Relaxed structures: P42/nmc Nb4O5(100) on Im-3m W(110)

2 cells of Nb4O5(100) on 9 of W(110), with [011] along [1-15]; the film is strained by +0.9% and −1.3% in the plane and +0.4% along its normal. The learned potential PET-MAD placed the film on the substrate, for up to three pairs of terminations. DFT then relaxed up to 6 Å on each side of the interface, with the rest of the substrate held and the rest of the film rigid, and the same atoms of each slab alone.

The interface (32 Nb, 40 O and 54 W atoms), relaxed in r2SCAN+rVV10:
126
Lattice="-2.7356 -7.7376 0 8.2069 0 0 0 0 38.4" pbc="T T F"
W -1.823 -6.445 6.675
W 0.913 -6.445 6.675
W 3.648 -6.445 6.675
W 0.001 -3.866 6.675
W 2.737 -3.866 6.675
W 5.472 -3.866 6.675
W 1.825 -1.287 6.675
W 4.56 -1.287 6.675
W 7.296 -1.287 6.675
W -2.734 -7.736 8.826
W 0.001 -7.736 8.826
W 2.737 -7.736 8.826
W -0.911 -5.157 8.826
W 1.825 -5.157 8.826
W 4.561 -5.157 8.826
W 0.913 -2.578 8.826
W 3.649 -2.578 8.826
W 6.384 -2.578 8.826
W -1.824 -6.448 11.053
W 0.912 -6.448 11.053
W 3.647 -6.448 11.053
W 0 -3.869 11.053
W 2.736 -3.869 11.053
W 5.471 -3.869 11.053
W 1.824 -1.29 11.053
W 4.559 -1.29 11.053
W 7.295 -1.29 11.053
W 2.729 -7.733 13.291
W 5.468 -7.724 13.283
W 1.821 -5.155 13.286
W 4.558 -5.153 13.28
W -0.909 -5.145 13.293
W 0.907 -2.572 13.302
W 3.646 -2.571 13.292
W 6.385 -2.573 13.286
W 2.731 0 13.284
W -1.812 -6.445 15.501
W 0.902 -6.419 15.519
W 3.637 -6.441 15.519
W 5.476 -3.857 15.504
W 0.006 -3.85 15.547
W 2.735 -3.838 15.514
W 1.816 -1.279 15.531
W 4.556 -1.282 15.523
W 7.296 -1.289 15.526
W 0.051 -7.684 17.684
W 4.568 -5.222 17.652
W 1.878 -5.052 17.718
W 6.342 -2.655 17.651
W 8.135 -0.042 17.716
W 2.728 -7.632 17.797
W -0.963 -5.203 17.816
W 3.681 -2.472 17.758
W 0.972 -2.52 17.961
O 4.984 -2.51 19.461
O -1.018 -5.432 19.832
Nb 3.388 -4.093 19.868
Nb 7.014 -1.55 19.889
Nb -1.474 -7.627 20.005
Nb 0.966 -5.976 19.979
Nb 3.899 -6.707 21.017
Nb 1.14 -2.84 21.125
O 4.852 -4.825 21.235
O -0.925 -3.118 21.265
O 2.183 -1.035 21.345
O 1.843 -7.082 21.35
O -2.357 -6.942 21.791
O 0.746 -4.783 21.796
O 3.136 -3.14 21.795
O 6.257 -0.933 21.783
Nb -1.395 -5.041 21.856
Nb 4.181 -1.31 21.885
O 3.361 -5.967 23.104
O 0.627 -2.07 23.136
Nb 1.16 -6.268 23.184
Nb 4.376 -4.04 23.16
Nb 6.661 -2.403 23.173
Nb 1.656 -0.101 23.187
Nb 4.155 -1.278 24.535
O -2.326 -7.032 24.606
Nb -1.325 -5.132 24.574
O 0.8 -4.819 24.601
O 3.147 -3.172 24.599
O 6.273 -0.957 24.603
O 1.779 -7.042 25.086
Nb 3.905 -6.722 25.145
O 4.912 -4.826 25.087
O -0.957 -3.173 25.086
Nb 1.17 -2.853 25.145
O 2.177 -0.958 25.087
O -0.755 -5.939 26.508
Nb 1.408 -5.577 26.507
Nb 3.647 -3.988 26.509
O 4.716 -2.07 26.508
Nb 6.879 -1.708 26.507
Nb 0.912 -0.119 26.509
Nb 3.911 -6.738 27.811
Nb 1.176 -2.869 27.811
O 1.78 -7.021 27.944
O 4.888 -4.822 27.945
O -0.956 -3.152 27.944
O 2.152 -0.953 27.945
O -2.321 -7.02 28.406
O 0.78 -4.826 28.405
O 3.151 -3.151 28.406
O 6.251 -0.957 28.405
Nb -1.339 -5.117 28.492
Nb 4.132 -1.248 28.492
O 3.309 -5.887 29.767
O 0.574 -2.018 29.767
Nb 1.127 -6.259 29.881
Nb 4.391 -3.953 29.883
Nb 6.599 -2.39 29.881
Nb 1.655 -0.085 29.883
Nb -1.347 -5.103 31.112
Nb 4.124 -1.234 31.112
O -2.371 -7.061 31.216
O 0.84 -4.791 31.213
O 3.1 -3.192 31.216
O 6.312 -0.922 31.213
Nb 3.882 -6.699 31.393
Nb 1.146 -2.83 31.393
O 1.92 -7.019 31.716
O 4.841 -4.953 31.714
O -0.815 -3.151 31.716
O 2.105 -1.085 31.714

The strained slab of P42/nmc Nb4O5(100) alone (32 Nb and 40 O atoms), relaxed in r2SCAN+rVV10:
72
Lattice="-2.7356 -7.7376 0 8.2069 0 0 0 0 25.92" pbc="T T F"
O -0.287 -6.563 6.511
O 5.188 -2.695 6.511
Nb -1.606 -7.408 7.661
Nb 0.948 -5.602 7.661
Nb 3.87 -3.538 7.661
Nb 6.424 -1.733 7.661
Nb 3.873 -6.64 8.77
Nb 1.136 -2.772 8.77
O 1.75 -6.921 8.93
O 4.845 -4.733 8.931
O -0.987 -3.054 8.932
O 2.111 -0.864 8.93
O -2.402 -6.935 9.494
Nb -1.342 -5.069 9.501
O 0.772 -4.691 9.494
O 3.068 -3.066 9.494
Nb 4.129 -1.199 9.501
O 6.241 -0.824 9.493
O 3.341 -5.888 10.746
O 0.604 -2.018 10.745
Nb 1.151 -6.217 10.862
Nb 4.381 -3.933 10.863
Nb 6.622 -2.349 10.863
Nb 1.646 -0.065 10.863
Nb -1.326 -5.093 12.213
Nb 4.146 -1.223 12.213
O -2.337 -6.964 12.258
O 0.775 -4.762 12.258
O 3.134 -3.095 12.259
O 6.247 -0.893 12.258
O 1.765 -6.983 12.747
O 4.899 -4.768 12.748
O -0.97 -3.115 12.747
O 2.163 -0.899 12.748
Nb 3.891 -6.663 12.806
Nb 1.156 -2.795 12.806
O -0.768 -5.881 14.168
Nb 1.394 -5.519 14.168
Nb 3.634 -3.929 14.169
O 4.703 -2.012 14.168
Nb 6.865 -1.65 14.168
Nb 0.898 -0.06 14.169
Nb 3.897 -6.679 15.472
Nb 1.162 -2.811 15.472
O 1.766 -6.963 15.605
O 4.874 -4.763 15.606
O -0.97 -3.094 15.605
O 2.139 -0.895 15.606
O -2.334 -6.962 16.067
O 0.766 -4.768 16.065
O 3.137 -3.093 16.067
O 6.237 -0.899 16.065
Nb -1.353 -5.058 16.152
Nb 4.119 -1.189 16.152
O 3.295 -5.828 17.427
O 0.56 -1.96 17.427
Nb 1.114 -6.2 17.542
Nb 4.377 -3.895 17.544
Nb 6.585 -2.332 17.542
Nb 1.642 -0.026 17.544
Nb -1.361 -5.045 18.772
Nb 4.11 -1.176 18.772
O -2.385 -7.003 18.877
O 0.827 -4.732 18.874
O 3.087 -3.134 18.877
O 6.298 -0.864 18.874
Nb 3.868 -6.641 19.053
Nb 1.132 -2.772 19.053
O 1.907 -6.961 19.377
O 4.827 -4.895 19.375
O -0.829 -3.092 19.377
O 2.091 -1.026 19.375

The interface (32 Nb, 40 O and 54 W atoms), relaxed in r2SCAN+rVV10:
126
Lattice="-2.7356 -7.7376 0 8.2069 0 0 0 0 40.32" pbc="T T F"
W -1.823 -6.445 7.216
W 0.913 -6.445 7.216
W 3.648 -6.445 7.216
W 0.001 -3.866 7.216
W 2.737 -3.866 7.216
W 5.472 -3.866 7.216
W 1.825 -1.287 7.216
W 4.56 -1.287 7.216
W 7.296 -1.287 7.216
W -2.734 -7.736 9.367
W 0.001 -7.736 9.367
W 2.737 -7.736 9.367
W -0.911 -5.157 9.367
W 1.825 -5.157 9.367
W 4.561 -5.157 9.367
W 0.913 -2.578 9.367
W 3.649 -2.578 9.367
W 6.384 -2.578 9.367
W -1.824 -6.448 11.595
W 0.912 -6.448 11.595
W 3.647 -6.448 11.595
W 0 -3.869 11.595
W 2.736 -3.869 11.595
W 5.471 -3.869 11.595
W 1.824 -1.29 11.595
W 4.559 -1.29 11.595
W 7.295 -1.29 11.595
W -2.729 -7.731 13.828
W -0.006 -7.73 13.829
W 2.741 -7.731 13.817
W 1.817 -5.154 13.84
W -0.912 -5.15 13.831
W 4.571 -5.143 13.834
W 0.913 -2.579 13.826
W 3.64 -2.583 13.82
W 6.388 -2.579 13.835
W 3.671 -6.403 16.015
W 4.538 -1.303 16.007
W -1.817 -6.436 16.098
W 0.893 -6.421 16.068
W -0.01 -3.861 16.103
W 2.733 -3.872 16.085
W 5.48 -3.865 16.093
W 1.818 -1.265 16.055
W 7.322 -1.284 16.059
W 2.748 -7.727 17.987
W 0.977 -2.528 18.23
W 3.628 -2.514 18.18
W 0.015 -7.649 18.335
W -0.951 -5.201 18.305
W 8.143 -0.036 18.279
W 4.542 -5.207 18.389
W 1.847 -5.064 18.448
W 6.225 -2.541 18.395
O 5.983 -4.142 19.813
O 0.597 -1.627 20.041
O 3.293 -5.52 20.088
Nb -0.171 -3.682 20.347
O 3.123 -0.23 20.331
Nb 2.407 -7.521 20.373
Nb -0.319 -6.476 21.381
Nb 5.442 -2.632 21.437
Nb 2.282 -4.58 21.515
O 3.364 -2.987 21.529
Nb 7.642 -0.991 21.498
O -2.188 -6.887 21.605
Nb 2.43 -7.558 22.896
O 5.769 -4.01 22.946
O 3.044 -0.103 22.937
O 3.411 -5.649 22.955
Nb -0.337 -3.658 22.977
O 0.689 -1.759 22.979
O -0.647 -5.649 23.375
O 4.812 -1.798 23.38
Nb 5.4 -5.981 23.486
O 1.642 -4.006 23.452
Nb 2.691 -2.072 23.477
O 7.116 -0.142 23.459
Nb -0.303 -7.092 24.841
O 1.879 -6.751 24.833
Nb 5.141 -3.228 24.845
O -0.871 -2.861 24.844
Nb 2.938 -4.809 24.862
Nb 0.208 -0.922 24.86
Nb 5.424 -5.947 26.21
Nb 2.688 -2.078 26.21
O -0.663 -5.624 26.267
O 1.676 -3.973 26.267
O 4.809 -1.755 26.267
O 7.148 -0.105 26.267
Nb 2.434 -7.523 26.82
O 3.442 -5.627 26.762
O 5.78 -3.974 26.761
Nb -0.301 -3.654 26.82
O 0.706 -1.759 26.762
O 3.044 -0.105 26.761
O -2.214 -6.752 28.173
Nb -0.057 -6.377 28.172
Nb 2.186 -4.791 28.173
O 3.257 -2.883 28.173
Nb 5.414 -2.508 28.172
Nb 7.657 -0.922 28.173
Nb 2.409 -7.489 29.55
Nb -0.326 -3.62 29.55
O 3.45 -5.638 29.564
O 5.79 -3.982 29.564
O 0.714 -1.769 29.564
O 3.054 -0.113 29.564
Nb 5.415 -5.929 30.139
O -0.66 -5.634 30.09
O 1.684 -3.972 30.091
Nb 2.679 -2.061 30.139
O 4.811 -1.765 30.09
O 7.155 -0.103 30.091
Nb -0.26 -6.997 31.52
O 1.744 -6.553 31.503
Nb 2.823 -4.818 31.517
Nb 5.211 -3.128 31.52
O 7.216 -2.684 31.503
Nb 0.087 -0.949 31.517
Nb 5.551 -6.123 32.799
Nb 2.816 -2.254 32.799
O -0.792 -5.973 33.114
O 2.025 -3.954 33.092
O 4.679 -2.104 33.114
O 7.496 -0.085 33.092

The strained slab of P42/nmc Nb4O5(100) alone (32 Nb and 40 O atoms), relaxed in r2SCAN+rVV10:
72
Lattice="-2.7356 -7.7376 0 8.2069 0 0 0 0 26.88" pbc="T T F"
O 0.439 -7.421 6.9
O 3.214 -5.459 6.9
O 5.91 -3.552 6.9
O 0.478 -1.59 6.9
Nb 2.326 -7.146 7.108
Nb -0.409 -3.278 7.108
Nb -0.042 -6.344 8.436
Nb 2.359 -4.646 8.436
Nb 5.428 -2.475 8.436
Nb 7.83 -0.777 8.436
O -2.055 -6.753 8.482
O 3.416 -2.885 8.482
Nb 2.502 -7.395 9.755
Nb -0.234 -3.526 9.755
O 0.366 -7.691 9.875
O 3.493 -5.48 9.875
O 5.838 -3.822 9.875
O 0.758 -1.611 9.874
O 4.47 -7.673 10.382
Nb 5.492 -5.82 10.402
O -0.627 -5.475 10.381
O 1.735 -3.804 10.382
Nb 2.756 -1.951 10.402
O 4.844 -1.606 10.382
Nb -0.24 -6.931 11.779
O 1.917 -6.567 11.757
Nb 2.979 -4.655 11.779
Nb 5.231 -3.062 11.779
O -0.819 -2.698 11.757
Nb 0.243 -0.787 11.779
Nb 5.471 -5.788 13.135
Nb 2.735 -1.919 13.135
O 4.459 -7.684 13.192
O -0.616 -5.465 13.193
O 1.723 -3.815 13.192
O 4.855 -1.597 13.193
O 0.355 -7.685 13.686
Nb 2.481 -7.365 13.745
O 3.488 -5.469 13.687
O 5.826 -3.816 13.686
Nb -0.254 -3.496 13.745
O 0.753 -1.6 13.687
O -2.168 -6.593 15.098
Nb -0.011 -6.218 15.097
Nb 2.233 -4.632 15.098
O 3.304 -2.725 15.098
Nb 5.461 -2.349 15.097
Nb 7.704 -0.763 15.098
O 0.365 -7.692 16.489
Nb 2.456 -7.331 16.475
O 3.496 -5.479 16.489
O 5.837 -3.823 16.489
Nb -0.28 -3.462 16.475
O 0.76 -1.611 16.489
O 4.466 -7.682 17.016
O -0.614 -5.476 17.015
O 1.731 -3.813 17.016
O 4.857 -1.607 17.015
Nb 5.461 -5.771 17.064
Nb 2.726 -1.902 17.064
Nb -0.213 -6.839 18.445
O 1.791 -6.395 18.428
Nb 2.869 -4.66 18.442
Nb 5.258 -2.97 18.445
O 7.262 -2.526 18.428
Nb 0.134 -0.791 18.442
Nb 5.598 -5.965 19.724
Nb 2.862 -2.096 19.724
O 4.807 -7.665 20.017
O -0.745 -5.815 20.039
O 2.072 -3.796 20.017
O 4.726 -1.946 20.039

The interface (32 Nb, 40 O and 54 W atoms), relaxed in r2SCAN+rVV10:
126
Lattice="-2.7356 -7.7376 0 8.2069 0 0 0 0 40.32" pbc="T T F"
W -1.823 -6.445 7.348
W 0.913 -6.445 7.348
W 3.648 -6.445 7.348
W 0.001 -3.866 7.348
W 2.737 -3.866 7.348
W 5.472 -3.866 7.348
W 1.825 -1.287 7.348
W 4.56 -1.287 7.348
W 7.296 -1.287 7.348
W -2.734 -7.736 9.499
W 0.001 -7.736 9.499
W 2.737 -7.736 9.499
W -0.911 -5.157 9.499
W 1.825 -5.157 9.499
W 4.561 -5.157 9.499
W 0.913 -2.578 9.499
W 3.649 -2.578 9.499
W 6.384 -2.578 9.499
W -1.824 -6.448 11.727
W 0.912 -6.448 11.727
W 3.647 -6.448 11.727
W 0 -3.869 11.727
W 2.736 -3.869 11.727
W 5.471 -3.869 11.727
W 1.824 -1.29 11.727
W 4.559 -1.29 11.727
W 7.295 -1.29 11.727
W 0.012 -7.735 13.973
W 5.463 -7.734 13.965
W -0.919 -5.16 13.952
W 1.826 -5.163 13.969
W 4.556 -5.156 13.967
W 0.919 -2.578 13.955
W 3.649 -2.582 13.959
W 6.373 -2.577 13.961
W 5.471 0.001 13.961
W -0.01 -3.89 16.129
W -1.836 -6.458 16.175
W 0.938 -6.445 16.215
W 3.618 -6.437 16.224
W 2.758 -3.879 16.231
W 5.454 -3.842 16.2
W 1.863 -1.274 16.164
W 7.271 -1.282 16.184
W 4.561 -1.291 16.251
W -0.868 -5.199 18.232
W 0.909 -2.61 18.177
W 5.434 -7.721 18.307
W 4.614 -5.063 18.448
W 5.479 0 18.411
W 3.657 -2.584 18.496
W 2.62 -0.058 18.504
W 1.765 -5.176 18.58
W 6.486 -2.589 18.563
O 2.019 -6.657 20.362
O 4.982 -4.584 20.548
O 7.176 -2.858 20.503
O 2.369 -0.494 20.512
Nb 1.418 -2.535 20.625
Nb 4.074 -6.446 20.674
O 3.396 -2.76 20.747
Nb -1.189 -4.874 21.003
O 0.984 -4.436 21.009
Nb 4.366 -0.928 21.042
O -2.248 -6.746 21.154
O 6.393 -0.579 21.25
O 0.656 -1.686 22.34
Nb -0.915 -7.518 22.398
Nb 1.263 -5.92 22.377
O 3.405 -5.529 22.407
Nb 4.492 -3.637 22.352
Nb 6.746 -2.115 22.405
Nb -1.224 -4.824 23.737
O -2.215 -6.706 23.826
O 0.894 -4.5 23.82
O 3.242 -2.832 23.788
Nb 4.265 -0.939 23.774
O 6.37 -0.637 23.846
O 1.889 -6.708 24.303
O 4.999 -4.5 24.285
O -0.843 -2.856 24.308
O 2.285 -0.633 24.304
Nb 4.01 -6.399 24.39
Nb 1.273 -2.529 24.388
Nb -1.718 -7.527 25.719
O -0.649 -5.61 25.718
Nb 1.514 -5.248 25.717
Nb 3.753 -3.658 25.719
O 4.822 -1.741 25.718
Nb 6.985 -1.379 25.717
O 1.885 -6.714 27.138
Nb 4.006 -6.391 27.08
O 5.021 -4.497 27.138
O -0.851 -2.845 27.138
Nb 1.271 -2.522 27.08
O 2.285 -0.629 27.138
O -2.221 -6.71 27.618
O 0.91 -4.497 27.621
O 3.25 -2.841 27.618
O 6.382 -0.628 27.621
Nb -1.212 -4.812 27.688
Nb 4.259 -0.944 27.688
Nb -0.963 -7.543 29.018
Nb 1.277 -5.961 29.02
Nb 4.508 -3.674 29.018
Nb 6.749 -2.093 29.02
O 3.511 -5.692 29.133
O 0.775 -1.823 29.133
Nb -1.217 -4.808 30.307
Nb 4.254 -0.94 30.307
O -2.272 -6.665 30.402
O 0.884 -4.439 30.417
O 3.199 -2.796 30.402
O 6.355 -0.571 30.417
O 1.868 -6.692 30.965
O 5.001 -4.48 30.964
O -0.868 -2.823 30.965
O 2.266 -0.612 30.964
Nb 3.953 -6.327 31.122
Nb 1.218 -2.458 31.122
Nb -1.645 -7.343 32.222
Nb 1.366 -5.221 32.237
Nb 3.827 -3.474 32.222
Nb 6.837 -1.352 32.237
O -0.208 -6.197 32.994
O 5.263 -2.328 32.994

The strained slab of P42/nmc Nb4O5(100) alone (32 Nb and 40 O atoms), relaxed in r2SCAN+rVV10:
72
Lattice="-2.7356 -7.7376 0 8.2069 0 0 0 0 25.6" pbc="T T F"
O 2.167 -6.656 6.483
O 5.04 -4.625 6.483
O -0.569 -2.787 6.483
O 2.304 -0.756 6.482
Nb 4.102 -6.345 6.834
Nb 1.366 -2.476 6.834
O -2.163 -6.709 7.114
Nb -1.113 -4.773 7.115
O 1.062 -4.429 7.113
O 3.308 -2.84 7.114
Nb 4.359 -0.905 7.115
O 6.534 -0.56 7.112
Nb -0.826 -7.497 8.387
Nb 1.36 -5.951 8.387
Nb 4.645 -3.628 8.387
Nb 6.831 -2.082 8.387
O 3.607 -5.645 8.486
O 0.872 -1.776 8.486
Nb -1.087 -4.81 9.779
Nb 4.384 -0.941 9.779
O -2.067 -6.708 9.863
O 1.03 -4.518 9.862
O 3.404 -2.839 9.863
O 6.502 -0.649 9.862
O 2.021 -6.718 10.326
O 5.148 -4.505 10.327
O -0.715 -2.849 10.326
O 2.412 -0.636 10.327
Nb 4.164 -6.431 10.476
Nb 1.428 -2.562 10.476
Nb -1.573 -7.548 11.768
O -0.504 -5.63 11.766
Nb 1.659 -5.268 11.766
Nb 3.898 -3.679 11.768
O 4.968 -1.762 11.766
Nb 7.13 -1.4 11.766
Nb 4.152 -6.412 13.128
Nb 1.416 -2.543 13.128
O 2.03 -6.735 13.187
O 5.166 -4.518 13.187
O -0.706 -2.866 13.187
O 2.431 -0.649 13.187
O -2.076 -6.73 13.667
Nb -1.067 -4.833 13.737
O 1.056 -4.517 13.669
O 3.395 -2.861 13.667
Nb 4.404 -0.964 13.737
O 6.527 -0.648 13.669
Nb -0.818 -7.564 15.067
Nb 1.423 -5.982 15.069
Nb 4.653 -3.695 15.067
Nb 6.894 -2.113 15.069
O 3.656 -5.713 15.181
O 0.92 -1.844 15.181
Nb -1.072 -4.829 16.356
Nb 4.399 -0.96 16.356
O -2.127 -6.685 16.45
O 1.029 -4.46 16.465
O 3.344 -2.817 16.45
O 6.5 -0.591 16.465
O 2.013 -6.712 17.014
O 5.146 -4.501 17.012
O -0.722 -2.843 17.014
O 2.411 -0.632 17.012
Nb 4.099 -6.347 17.171
Nb 1.363 -2.478 17.171
Nb -1.5 -7.364 18.27
Nb 1.511 -5.242 18.286
Nb 3.972 -3.495 18.27
Nb 6.982 -1.373 18.286
O -0.063 -6.218 19.042
O 5.408 -2.349 19.042
